Relaxed crystal structures

HoBi7Zn16V8O48 (P1), relaxed in r2SCAN:
{"group": "P1", "cell": {"a": 10.425, "b": 10.482, "c": 10.644, "alpha": 97.46, "beta": 114.5, "gamma": 96.8}, "sites": [["Ho", "1a", 0.8552, 0.2522, 0.9147], ["Bi", "1a", 0.6318, 0.7443, 0.5905], ["Bi", "1a", 0.1223, 0.759, 0.664], ["Bi", "1a", 0.8817, 0.2458, 0.3424], ["Bi", "1a", 0.3704, 0.2562, 0.4103], ["Bi", "1a", 0.1277, 0.745, 0.0854], ["Bi", "1a", 0.6198, 0.752, 0.1611], ["Bi", "1a", 0.3738, 0.2437, 0.8347], ["Zn", "1a", 0.7824, 0.7494, 0.9417], ["Zn", "1a", 0.7201, 0.2575, 0.5592], ["Zn", "1a", 0.9301, 0.5254, 0.79], ["Zn", "1a", 0.5695, 0.4684, 0.712], ["Zn", "1a", 0.0265, 0.2473, 0.6995], ["Zn", "1a", 0.9681, 0.7505, 0.3079], ["Zn", "1a", 0.1815, 0.0321, 0.5369], ["Zn", "1a", 0.8196, 0.9698, 0.4597], ["Zn", "1a", 0.2803, 0.7487, 0.4402], ["Zn", "1a", 0.2114, 0.253, 0.0548], ["Zn", "1a", 0.4308, 0.5306, 0.2917], ["Zn", "1a", 0.0737, 0.4689, 0.2076], ["Zn", "1a", 0.5314, 0.2473, 0.191], ["Zn", "1a", 0.4669, 0.7515, 0.807], ["Zn", "1a", 0.6854, 0.0281, 0.0448], ["Zn", "1a", 0.3176, 0.971, 0.9639], ["V", "1a", 0.7147, 0.4552, 0.0526], ["V", "1a", 0.7875, 0.5404, 0.4415], ["V", "1a", 0.9612, 0.96, 0.8073], ["V", "1a", 0.0347, 0.0418, 0.1856], ["V", "1a", 0.2142, 0.4617, 0.5609], ["V", "1a", 0.2855, 0.5401, 0.9416], ["V", "1a", 0.4645, 0.9603, 0.3106], ["V", "1a", 0.5475, 0.0457, 0.7003], ["O", "1a", 0.14, 0.6057, 0.8511], ["O", "1a", 0.36, 0.3961, 0.6543], ["O", "1a", 0.9224, 0.6402, 0.9419], ["O", "1a", 0.575, 0.3632, 0.5539], ["O", "1a", 0.7523, 0.6267, 0.1017], ["O", "1a", 0.745, 0.3681, 0.3929], ["O", "1a", 0.8214, 0.8918, 0.834], ["O", "1a", 0.6833, 0.1147, 0.6704], ["O", "1a", 0.8903, 0.3404, 0.7463], ["O", "1a", 0.6032, 0.656, 0.7562], ["O", "1a", 0.6796, 0.3956, 0.8791], ["O", "1a", 0.8316, 0.5926, 0.6157], ["O", "1a", 0.3961, 0.1053, 0.6114], ["O", "1a", 0.6107, 0.8964, 0.4035], ["O", "1a", 0.168, 0.1417, 0.6891], ["O", "1a", 0.8263, 0.8574, 0.3053], ["O", "1a", -0.0048, 0.1283, 0.8539], ["O", "1a", 0.9924, 0.8698, 0.1381], ["O", "1a", 0.0749, 0.3965, 0.5875], ["O", "1a", 0.9249, 0.6045, 0.4108], ["O", "1a", 0.1474, 0.8438, 0.4946], ["O", "1a", 0.8538, 0.1576, 0.505], ["O", "1a", 0.9208, 0.9068, 0.633], ["O", "1a", 0.0745, 0.0914, 0.3599], ["O", "1a", 0.6403, 0.6039, 0.3498], ["O", "1a", 0.8585, 0.3869, 0.1393], ["O", "1a", 0.4228, 0.6436, 0.4442], ["O", "1a", 0.0696, 0.3534, 0.0548], ["O", "1a", 0.2568, 0.6342, 0.6105], ["O", "1a", 0.2427, 0.3678, 0.8913], ["O", "1a", 0.3261, 0.8964, 0.34], ["O", "1a", 0.1775, 0.1032, 0.1631], ["O", "1a", 0.3959, 0.3426, 0.2448], ["O", "1a", 0.1019, 0.6571, 0.2535], ["O", "1a", 0.1732, 0.4103, 0.3868], ["O", "1a", 0.3285, 0.5912, 0.1159], ["O", "1a", 0.8916, 0.11, 0.088], ["O", "1a", 0.1092, 0.8962, 0.9008], ["O", "1a", 0.6752, 0.1401, 0.1953], ["O", "1a", 0.3294, 0.8645, 0.8085], ["O", "1a", 0.5056, 0.1325, 0.3581], ["O", "1a", 0.5069, 0.8745, 0.6534], ["O", "1a", 0.5772, 0.3911, 0.0826], ["O", "1a", 0.4244, 0.6057, 0.9136], ["O", "1a", 0.646, 0.8416, 0.9955], ["O", "1a", 0.3507, 0.159, 0.0055], ["O", "1a", 0.4224, 0.907, 0.1364], ["O", "1a", 0.6083, 0.108, 0.8773]]}

Bi7Zn16AlV8O48 (P1), relaxed in r2SCAN:
{"group": "P1", "cell": {"a": 10.491, "b": 10.498, "c": 10.733, "alpha": 97.86, "beta": 115.46, "gamma": 97.1}, "sites": [["Al", "1a", 0.903, 0.2505, 0.8636], ["Bi", "1a", 0.6343, 0.7471, 0.5945], ["Bi", "1a", 0.1235, 0.7555, 0.659], ["Bi", "1a", 0.8763, 0.2439, 0.329], ["Bi", "1a", 0.3725, 0.2569, 0.4135], ["Bi", "1a", 0.1283, 0.7442, 0.0885], ["Bi", "1a", 0.6217, 0.7527, 0.1632], ["Bi", "1a", 0.3781, 0.2475, 0.8441], ["Zn", "1a", 0.7846, 0.7498, 0.947], ["Zn", "1a", 0.7235, 0.2683, 0.5446], ["Zn", "1a", 0.9292, 0.5295, 0.7882], ["Zn", "1a", 0.5744, 0.4687, 0.717], ["Zn", "1a", 0.0394, 0.2498, 0.6775], ["Zn", "1a", 0.9664, 0.7494, 0.3023], ["Zn", "1a", 0.2005, 0.0296, 0.539], ["Zn", "1a", 0.8232, 0.9715, 0.4627], ["Zn", "1a", 0.2763, 0.7423, 0.4341], ["Zn", "1a", 0.2008, 0.2451, 0.0533], ["Zn", "1a", 0.4268, 0.5314, 0.2895], ["Zn", "1a", 0.0507, 0.4577, 0.188], ["Zn", "1a", 0.5255, 0.2522, 0.1901], ["Zn", "1a", 0.4674, 0.7438, 0.8104], ["Zn", "1a", 0.6754, 0.0263, 0.0452], ["Zn", "1a", 0.3263, 0.9707, 0.9631], ["V", "1a", 0.7106, 0.4565, 0.0614], ["V", "1a", 0.7864, 0.5432, 0.4399], ["V", "1a", 0.9676, 0.9579, 0.8086], ["V", "1a", 0.033, 0.0377, 0.1917], ["V", "1a", 0.2143, 0.4604, 0.548], ["V", "1a", 0.2799, 0.5375, 0.9376], ["V", "1a", 0.4667, 0.9615, 0.3151], ["V", "1a", 0.5581, 0.058, 0.725], ["O", "1a", 0.138, 0.6052, 0.8445], ["O", "1a", 0.3602, 0.3958, 0.6384], ["O", "1a", 0.9205, 0.6384, 0.9403], ["O", "1a", 0.5815, 0.366, 0.5576], ["O", "1a", 0.7549, 0.6306, 0.1096], ["O", "1a", 0.7468, 0.3698, 0.392], ["O", "1a", 0.8351, 0.8917, 0.843], ["O", "1a", 0.7242, 0.1492, 0.7622], ["O", "1a", 0.9002, 0.3427, 0.7363], ["O", "1a", 0.603, 0.6581, 0.7569], ["O", "1a", 0.6674, 0.4037, 0.8889], ["O", "1a", 0.8326, 0.594, 0.6143], ["O", "1a", 0.4158, 0.113, 0.61], ["O", "1a", 0.6133, 0.8996, 0.4106], ["O", "1a", 0.1772, 0.1353, 0.6857], ["O", "1a", 0.8289, 0.8607, 0.3089], ["O", "1a", 0.0068, 0.1311, 0.8472], ["O", "1a", 0.9924, 0.8633, 0.1445], ["O", "1a", 0.0771, 0.3941, 0.5769], ["O", "1a", 0.9235, 0.6111, 0.4127], ["O", "1a", 0.1527, 0.841, 0.4925], ["O", "1a", 0.8524, 0.1588, 0.5032], ["O", "1a", 0.9154, 0.9016, 0.6333], ["O", "1a", 0.0914, 0.0929, 0.3682], ["O", "1a", 0.6372, 0.6042, 0.3489], ["O", "1a", 0.8535, 0.3961, 0.1667], ["O", "1a", 0.4239, 0.6464, 0.444], ["O", "1a", 0.0365, 0.3372, 0.0307], ["O", "1a", 0.2572, 0.6328, 0.6043], ["O", "1a", 0.2308, 0.3653, 0.8841], ["O", "1a", 0.3262, 0.8946, 0.3385], ["O", "1a", 0.1656, 0.1023, 0.1557], ["O", "1a", 0.3876, 0.3418, 0.2419], ["O", "1a", 0.0991, 0.6493, 0.2462], ["O", "1a", 0.1681, 0.4098, 0.3729], ["O", "1a", 0.319, 0.587, 0.1116], ["O", "1a", 0.8833, 0.0994, 0.1098], ["O", "1a", 0.1156, 0.8958, 0.8977], ["O", "1a", 0.6641, 0.1426, 0.1927], ["O", "1a", 0.3317, 0.8538, 0.8115], ["O", "1a", 0.511, 0.1346, 0.3681], ["O", "1a", 0.5285, 0.8909, 0.6625], ["O", "1a", 0.5686, 0.3959, 0.0868], ["O", "1a", 0.4218, 0.5992, 0.9136], ["O", "1a", 0.6465, 0.839, 0.9981], ["O", "1a", 0.3462, 0.159, 0.0036], ["O", "1a", 0.4245, 0.9108, 0.1409], ["O", "1a", 0.5448, 0.0845, 0.878]]}

Bi8Zn16NbV7O48 (P1), relaxed in r2SCAN:
{"group": "P1", "cell": {"a": 10.481, "b": 10.554, "c": 10.675, "alpha": 97.29, "beta": 114.38, "gamma": 97.08}, "sites": [["Bi", "1a", 0.8717, 0.2555, 0.9125], ["Bi", "1a", 0.6255, 0.7484, 0.5895], ["Bi", "1a", 0.1198, 0.7568, 0.6633], ["Bi", "1a", 0.8763, 0.2461, 0.3395], ["Bi", "1a", 0.3677, 0.2576, 0.4125], ["Bi", "1a", 0.1257, 0.7449, 0.0902], ["Bi", "1a", 0.6213, 0.7679, 0.1674], ["Bi", "1a", 0.3731, 0.245, 0.8374], ["Zn", "1a", 0.7812, 0.7549, 0.945], ["Zn", "1a", 0.7155, 0.2564, 0.5606], ["Zn", "1a", 0.9303, 0.5326, 0.7926], ["Zn", "1a", 0.5663, 0.4744, 0.7068], ["Zn", "1a", 0.0299, 0.2528, 0.6923], ["Zn", "1a", 0.9649, 0.758, 0.3091], ["Zn", "1a", 0.1786, 0.0313, 0.5404], ["Zn", "1a", 0.8159, 0.9762, 0.4662], ["Zn", "1a", 0.2791, 0.7501, 0.4428], ["Zn", "1a", 0.2157, 0.2527, 0.0589], ["Zn", "1a", 0.4304, 0.5316, 0.2914], ["Zn", "1a", 0.0728, 0.4711, 0.2134], ["Zn", "1a", 0.5266, 0.2494, 0.1922], ["Zn", "1a", 0.4664, 0.7541, 0.8112], ["Zn", "1a", 0.679, 0.0356, 0.0406], ["Zn", "1a", 0.3154, 0.9711, 0.9615], ["Nb", "1a", 0.7125, 0.4663, 0.0607], ["V", "1a", 0.785, 0.5437, 0.4442], ["V", "1a", 0.9618, 0.9615, 0.8102], ["V", "1a", 0.0349, 0.0414, 0.1933], ["V", "1a", 0.2131, 0.463, 0.5605], ["V", "1a", 0.2861, 0.5418, 0.9439], ["V", "1a", 0.4594, 0.9633, 0.3102], ["V", "1a", 0.5343, 0.0433, 0.6929], ["O", "1a", 0.1403, 0.6055, 0.8524], ["O", "1a", 0.3587, 0.4004, 0.6531], ["O", "1a", 0.9191, 0.6407, 0.9462], ["O", "1a", 0.5738, 0.3633, 0.5538], ["O", "1a", 0.7584, 0.6507, 0.1141], ["O", "1a", 0.747, 0.373, 0.3943], ["O", "1a", 0.8243, 0.8968, 0.8402], ["O", "1a", 0.6712, 0.11, 0.6635], ["O", "1a", 0.8956, 0.3453, 0.7471], ["O", "1a", 0.6015, 0.6618, 0.7574], ["O", "1a", 0.6689, 0.4071, 0.8754], ["O", "1a", 0.829, 0.5943, 0.6184], ["O", "1a", 0.3876, 0.1053, 0.602], ["O", "1a", 0.6061, 0.9008, 0.402], ["O", "1a", 0.1675, 0.1428, 0.6914], ["O", "1a", 0.8268, 0.8703, 0.3122], ["O", "1a", 0.003, 0.1328, 0.8575], ["O", "1a", 0.9945, 0.8695, 0.1457], ["O", "1a", 0.0744, 0.3969, 0.5874], ["O", "1a", 0.92, 0.6111, 0.4124], ["O", "1a", 0.1442, 0.8442, 0.496], ["O", "1a", 0.8493, 0.1627, 0.5083], ["O", "1a", 0.9175, 0.9098, 0.6365], ["O", "1a", 0.0795, 0.0938, 0.3668], ["O", "1a", 0.6385, 0.6059, 0.3521], ["O", "1a", 0.8667, 0.3943, 0.1585], ["O", "1a", 0.421, 0.6441, 0.4437], ["O", "1a", 0.0765, 0.3608, 0.0574], ["O", "1a", 0.2522, 0.6346, 0.608], ["O", "1a", 0.2431, 0.3706, 0.8924], ["O", "1a", 0.322, 0.8965, 0.3387], ["O", "1a", 0.1715, 0.1075, 0.1633], ["O", "1a", 0.3921, 0.3441, 0.2462], ["O", "1a", 0.1015, 0.6588, 0.2567], ["O", "1a", 0.1742, 0.4111, 0.3878], ["O", "1a", 0.326, 0.592, 0.1169], ["O", "1a", 0.8888, 0.1046, 0.1028], ["O", "1a", 0.1068, 0.897, 0.9005], ["O", "1a", 0.6699, 0.145, 0.1937], ["O", "1a", 0.3248, 0.8605, 0.809], ["O", "1a", 0.4994, 0.1343, 0.3563], ["O", "1a", 0.4947, 0.8718, 0.6451], ["O", "1a", 0.5623, 0.3929, 0.088], ["O", "1a", 0.4259, 0.608, 0.9176], ["O", "1a", 0.643, 0.8488, 0.9963], ["O", "1a", 0.348, 0.1579, 0.0045], ["O", "1a", 0.4178, 0.9116, 0.1368], ["O", "1a", 0.5773, 0.0956, 0.8664]]}

BiZn2VO6 (P-1), relaxed in HSEsol:
{"group": "P-1", "cell": {"a": 5.693, "b": 6.808, "c": 6.844, "alpha": 80.38, "beta": 79.22, "gamma": 80.48}, "sites": [["Bi", "2i", 0.215, 0.2953, 0.2151], ["Zn", "2i", 0.2784, 0.9069, 0.5878], ["Zn", "2i", 0.2772, 0.3873, 0.6737], ["V", "2i", 0.2294, 0.8045, 0.1143], ["O", "2i", 0.0064, 0.3136, 0.8944], ["O", "2i", 0.1331, 0.6611, 0.6211], ["O", "2i", 0.1421, 0.9848, 0.2767], ["O", "2i", 0.3367, 0.9039, 0.8829], ["O", "2i", 0.3569, 0.1908, 0.4933], ["O", "2i", 0.4448, 0.6233, 0.1938]]}

LuBi7Zn16V8O48 (P1), relaxed in HSEsol:
{"group": "P1", "cell": {"a": 10.358, "b": 10.392, "c": 10.554, "alpha": 97.49, "beta": 114.41, "gamma": 96.62}, "sites": [["Lu", "1a", 0.8592, 0.2541, 0.9144], ["Bi", "1a", 0.631, 0.7444, 0.5904], ["Bi", "1a", 0.1225, 0.7587, 0.664], ["Bi", "1a", 0.8811, 0.246, 0.3425], ["Bi", "1a", 0.371, 0.2561, 0.4105], ["Bi", "1a", 0.1269, 0.7459, 0.0851], ["Bi", "1a", 0.6201, 0.7512, 0.1605], ["Bi", "1a", 0.3735, 0.2435, 0.8347], ["Zn", "1a", 0.7813, 0.7482, 0.9402], ["Zn", "1a", 0.7211, 0.258, 0.5613], ["Zn", "1a", 0.932, 0.5264, 0.7906], ["Zn", "1a", 0.5691, 0.467, 0.7125], ["Zn", "1a", 0.0258, 0.2457, 0.698], ["Zn", "1a", 0.9691, 0.7516, 0.31], ["Zn", "1a", 0.1826, 0.0332, 0.5359], ["Zn", "1a", 0.8174, 0.9689, 0.4587], ["Zn", "1a", 0.2791, 0.748, 0.4386], ["Zn", "1a", 0.2132, 0.2556, 0.0563], ["Zn", "1a", 0.4325, 0.5314, 0.2921], ["Zn", "1a", 0.0719, 0.4689, 0.2079], ["Zn", "1a", 0.5303, 0.2456, 0.1897], ["Zn", "1a", 0.4676, 0.752, 0.808], ["Zn", "1a", 0.6869, 0.0287, 0.045], ["Zn", "1a", 0.3155, 0.9703, 0.9629], ["V", "1a", 0.7148, 0.4534, 0.0521], ["V", "1a", 0.7881, 0.541, 0.4421], ["V", "1a", 0.9595, 0.9594, 0.8063], ["V", "1a", 0.034, 0.0434, 0.1841], ["V", "1a", 0.214, 0.4611, 0.5606], ["V", "1a", 0.286, 0.5407, 0.942], ["V", "1a", 0.4635, 0.9595, 0.3096], ["V", "1a", 0.5473, 0.0465, 0.7012], ["O", "1a", 0.1414, 0.6064, 0.852], ["O", "1a", 0.3593, 0.3958, 0.6531], ["O", "1a", 0.9236, 0.6408, 0.9431], ["O", "1a", 0.574, 0.3622, 0.553], ["O", "1a", 0.7494, 0.6242, 0.0997], ["O", "1a", 0.7468, 0.3694, 0.3939], ["O", "1a", 0.8212, 0.8906, 0.8327], ["O", "1a", 0.684, 0.1164, 0.6745], ["O", "1a", 0.8914, 0.3407, 0.7473], ["O", "1a", 0.6027, 0.6554, 0.7551], ["O", "1a", 0.6823, 0.3937, 0.8797], ["O", "1a", 0.8313, 0.5924, 0.6152], ["O", "1a", 0.3969, 0.1056, 0.6104], ["O", "1a", 0.609, 0.8959, 0.4023], ["O", "1a", 0.1692, 0.1416, 0.6899], ["O", "1a", 0.8248, 0.8564, 0.3038], ["O", "1a", -0.008, 0.1272, 0.8525], ["O", "1a", 0.9936, 0.8722, 0.1372], ["O", "1a", 0.076, 0.3957, 0.5872], ["O", "1a", 0.9245, 0.605, 0.4116], ["O", "1a", 0.1475, 0.844, 0.4955], ["O", "1a", 0.8534, 0.1576, 0.5044], ["O", "1a", 0.9199, 0.9069, 0.6331], ["O", "1a", 0.0727, 0.0911, 0.3576], ["O", "1a", 0.6415, 0.6043, 0.3507], ["O", "1a", 0.8585, 0.3874, 0.1412], ["O", "1a", 0.4236, 0.6441, 0.4451], ["O", "1a", 0.0687, 0.3546, 0.0536], ["O", "1a", 0.2548, 0.6329, 0.6097], ["O", "1a", 0.2446, 0.369, 0.8925], ["O", "1a", 0.326, 0.8959, 0.3385], ["O", "1a", 0.1762, 0.1046, 0.1628], ["O", "1a", 0.3963, 0.3427, 0.2455], ["O", "1a", 0.1013, 0.6582, 0.2524], ["O", "1a", 0.1737, 0.4107, 0.3874], ["O", "1a", 0.3286, 0.5913, 0.1153], ["O", "1a", 0.8914, 0.1114, 0.086], ["O", "1a", 0.1072, 0.8962, 0.8992], ["O", "1a", 0.6766, 0.14, 0.1969], ["O", "1a", 0.3278, 0.8631, 0.8075], ["O", "1a", 0.5033, 0.1311, 0.3569], ["O", "1a", 0.5088, 0.8759, 0.6541], ["O", "1a", 0.5781, 0.3892, 0.0811], ["O", "1a", 0.4239, 0.6056, 0.914], ["O", "1a", 0.6462, 0.8412, 0.9963], ["O", "1a", 0.3503, 0.1591, 0.0044], ["O", "1a", 0.4223, 0.9072, 0.1364], ["O", "1a", 0.6007, 0.1055, 0.8762]]}

Bi8Zn16V7SbO48 (P1), relaxed in r2SCAN:
{"group": "P1", "cell": {"a": 10.48, "b": 10.557, "c": 10.669, "alpha": 97.35, "beta": 114.38, "gamma": 96.99}, "sites": [["Bi", "1a", 0.8717, 0.2555, 0.9125], ["Bi", "1a", 0.6271, 0.749, 0.5895], ["Bi", "1a", 0.1215, 0.7574, 0.6641], ["Bi", "1a", 0.8779, 0.2472, 0.3391], ["Bi", "1a", 0.3692, 0.2582, 0.4132], ["Bi", "1a", 0.128, 0.7462, 0.0902], ["Bi", "1a", 0.6207, 0.7675, 0.1674], ["Bi", "1a", 0.3732, 0.245, 0.8374], ["Zn", "1a", 0.7834, 0.7563, 0.9441], ["Zn", "1a", 0.7165, 0.2562, 0.5607], ["Zn", "1a", 0.9314, 0.5324, 0.7931], ["Zn", "1a", 0.5682, 0.4756, 0.708], ["Zn", "1a", 0.0306, 0.2531, 0.6924], ["Zn", "1a", 0.9675, 0.7584, 0.3103], ["Zn", "1a", 0.1801, 0.0315, 0.5409], ["Zn", "1a", 0.8183, 0.9766, 0.4658], ["Zn", "1a", 0.2811, 0.7506, 0.4432], ["Zn", "1a", 0.2159, 0.253, 0.0592], ["Zn", "1a", 0.4322, 0.5318, 0.291], ["Zn", "1a", 0.0729, 0.4726, 0.2131], ["Zn", "1a", 0.5283, 0.251, 0.1927], ["Zn", "1a", 0.4678, 0.7546, 0.8115], ["Zn", "1a", 0.6804, 0.0353, 0.0408], ["Zn", "1a", 0.317, 0.9721, 0.962], ["Sb", "1a", 0.7102, 0.4654, 0.0607], ["V", "1a", 0.7869, 0.5446, 0.4447], ["V", "1a", 0.9636, 0.9623, 0.8101], ["V", "1a", 0.0365, 0.0418, 0.1938], ["V", "1a", 0.2145, 0.4635, 0.5605], ["V", "1a", 0.2875, 0.5416, 0.9438], ["V", "1a", 0.4616, 0.964, 0.3105], ["V", "1a", 0.5355, 0.0435, 0.693], ["O", "1a", 0.1418, 0.6055, 0.8527], ["O", "1a", 0.3605, 0.4011, 0.6533], ["O", "1a", 0.9219, 0.6438, 0.9454], ["O", "1a", 0.5752, 0.3633, 0.555], ["O", "1a", 0.7616, 0.6495, 0.1141], ["O", "1a", 0.748, 0.3742, 0.3932], ["O", "1a", 0.8259, 0.8986, 0.8402], ["O", "1a", 0.6721, 0.11, 0.6633], ["O", "1a", 0.8963, 0.3453, 0.7472], ["O", "1a", 0.6032, 0.6629, 0.7579], ["O", "1a", 0.6786, 0.4076, 0.8744], ["O", "1a", 0.8299, 0.5944, 0.6188], ["O", "1a", 0.3888, 0.1057, 0.6022], ["O", "1a", 0.6082, 0.9011, 0.4017], ["O", "1a", 0.1675, 0.1424, 0.6911], ["O", "1a", 0.827, 0.8686, 0.311], ["O", "1a", 0.0054, 0.1331, 0.8574], ["O", "1a", 0.9962, 0.8701, 0.146], ["O", "1a", 0.0758, 0.3975, 0.5873], ["O", "1a", 0.9224, 0.6124, 0.414], ["O", "1a", 0.1459, 0.8445, 0.4965], ["O", "1a", 0.8499, 0.1629, 0.5077], ["O", "1a", 0.9192, 0.9101, 0.6361], ["O", "1a", 0.081, 0.0939, 0.3674], ["O", "1a", 0.6404, 0.6071, 0.3523], ["O", "1a", 0.8681, 0.3936, 0.1621], ["O", "1a", 0.423, 0.6446, 0.4437], ["O", "1a", 0.0766, 0.3612, 0.0577], ["O", "1a", 0.2537, 0.635, 0.6081], ["O", "1a", 0.2422, 0.3705, 0.8907], ["O", "1a", 0.3245, 0.8973, 0.3391], ["O", "1a", 0.173, 0.108, 0.1636], ["O", "1a", 0.3931, 0.3444, 0.2466], ["O", "1a", 0.1033, 0.6601, 0.2569], ["O", "1a", 0.1752, 0.4117, 0.3876], ["O", "1a", 0.3273, 0.5924, 0.1169], ["O", "1a", 0.8901, 0.1049, 0.1038], ["O", "1a", 0.1086, 0.8976, 0.9007], ["O", "1a", 0.6711, 0.147, 0.1926], ["O", "1a", 0.3267, 0.8613, 0.8095], ["O", "1a", 0.5012, 0.1348, 0.3568], ["O", "1a", 0.4956, 0.8721, 0.6447], ["O", "1a", 0.5509, 0.3965, 0.0842], ["O", "1a", 0.4267, 0.6086, 0.9169], ["O", "1a", 0.6452, 0.8484, 0.9976], ["O", "1a", 0.3491, 0.1588, 0.0051], ["O", "1a", 0.4207, 0.9119, 0.1368], ["O", "1a", 0.5788, 0.0957, 0.8668]]}

Bi7Zn16InV8O48 (P1), relaxed in r2SCAN:
{"group": "P1", "cell": {"a": 10.471, "b": 10.436, "c": 10.677, "alpha": 97, "beta": 115.22, "gamma": 96.56}, "sites": [["In", "1a", 0.8694, 0.2544, 0.8998], ["Bi", "1a", 0.6323, 0.7414, 0.5916], ["Bi", "1a", 0.1216, 0.7565, 0.6617], ["Bi", "1a", 0.8814, 0.2461, 0.3438], ["Bi", "1a", 0.3714, 0.2567, 0.4105], ["Bi", "1a", 0.1286, 0.7473, 0.0866], ["Bi", "1a", 0.6189, 0.7504, 0.1561], ["Bi", "1a", 0.3753, 0.2429, 0.8373], ["Zn", "1a", 0.784, 0.7498, 0.9422], ["Zn", "1a", 0.7199, 0.2547, 0.5584], ["Zn", "1a", 0.9315, 0.5282, 0.7906], ["Zn", "1a", 0.5808, 0.4617, 0.7214], ["Zn", "1a", 0.0303, 0.2455, 0.6953], ["Zn", "1a", 0.9688, 0.7511, 0.3086], ["Zn", "1a", 0.1797, 0.0333, 0.5296], ["Zn", "1a", 0.8191, 0.967, 0.4568], ["Zn", "1a", 0.2816, 0.7492, 0.4413], ["Zn", "1a", 0.209, 0.2539, 0.0512], ["Zn", "1a", 0.4299, 0.5309, 0.2909], ["Zn", "1a", 0.0701, 0.47, 0.209], ["Zn", "1a", 0.5305, 0.2462, 0.1911], ["Zn", "1a", 0.4673, 0.747, 0.8052], ["Zn", "1a", 0.6829, 0.0304, 0.0425], ["Zn", "1a", 0.321, 0.9692, 0.961], ["V", "1a", 0.7214, 0.4521, 0.0596], ["V", "1a", 0.7865, 0.5411, 0.4411], ["V", "1a", 0.964, 0.9592, 0.8057], ["V", "1a", 0.0258, 0.0455, 0.1744], ["V", "1a", 0.2199, 0.4611, 0.5611], ["V", "1a", 0.2838, 0.5389, 0.9406], ["V", "1a", 0.4662, 0.9598, 0.3119], ["V", "1a", 0.5394, 0.0436, 0.704], ["O", "1a", 0.1391, 0.6057, 0.8471], ["O", "1a", 0.3676, 0.3969, 0.6555], ["O", "1a", 0.9246, 0.6403, 0.9424], ["O", "1a", 0.5768, 0.3603, 0.5569], ["O", "1a", 0.7491, 0.6243, 0.0962], ["O", "1a", 0.7455, 0.3685, 0.3947], ["O", "1a", 0.8252, 0.8912, 0.8319], ["O", "1a", 0.6922, 0.1258, 0.7065], ["O", "1a", 0.8946, 0.3429, 0.7389], ["O", "1a", 0.6057, 0.651, 0.7583], ["O", "1a", 0.6998, 0.384, 0.8903], ["O", "1a", 0.829, 0.5932, 0.6146], ["O", "1a", 0.394, 0.1029, 0.5979], ["O", "1a", 0.6127, 0.8965, 0.4091], ["O", "1a", 0.1715, 0.1393, 0.6856], ["O", "1a", 0.8249, 0.8562, 0.3026], ["O", "1a", 0.0047, 0.1297, 0.8518], ["O", "1a", 0.9886, 0.8732, 0.131], ["O", "1a", 0.0818, 0.3946, 0.5879], ["O", "1a", 0.9244, 0.6079, 0.414], ["O", "1a", 0.1479, 0.8447, 0.4933], ["O", "1a", 0.8519, 0.1548, 0.5069], ["O", "1a", 0.9226, 0.9053, 0.6322], ["O", "1a", 0.0667, 0.0906, 0.3494], ["O", "1a", 0.6382, 0.6038, 0.3468], ["O", "1a", 0.8668, 0.4028, 0.1741], ["O", "1a", 0.4231, 0.6425, 0.4435], ["O", "1a", 0.0657, 0.3581, 0.054], ["O", "1a", 0.2584, 0.6338, 0.6083], ["O", "1a", 0.2402, 0.3661, 0.8937], ["O", "1a", 0.3264, 0.8957, 0.3373], ["O", "1a", 0.1703, 0.1054, 0.1566], ["O", "1a", 0.3946, 0.3422, 0.2422], ["O", "1a", 0.1017, 0.6598, 0.254], ["O", "1a", 0.1783, 0.41, 0.3872], ["O", "1a", 0.3261, 0.592, 0.1142], ["O", "1a", 0.8809, 0.115, 0.0711], ["O", "1a", 0.1118, 0.8946, 0.9], ["O", "1a", 0.676, 0.1403, 0.1955], ["O", "1a", 0.328, 0.8565, 0.8091], ["O", "1a", 0.5083, 0.1325, 0.3612], ["O", "1a", 0.5063, 0.8728, 0.6513], ["O", "1a", 0.5794, 0.3881, 0.0811], ["O", "1a", 0.4231, 0.6015, 0.913], ["O", "1a", 0.6466, 0.8419, 0.9932], ["O", "1a", 0.3508, 0.1575, 0.0053], ["O", "1a", 0.4262, 0.9083, 0.1384], ["O", "1a", 0.554, 0.0847, 0.8691]]}
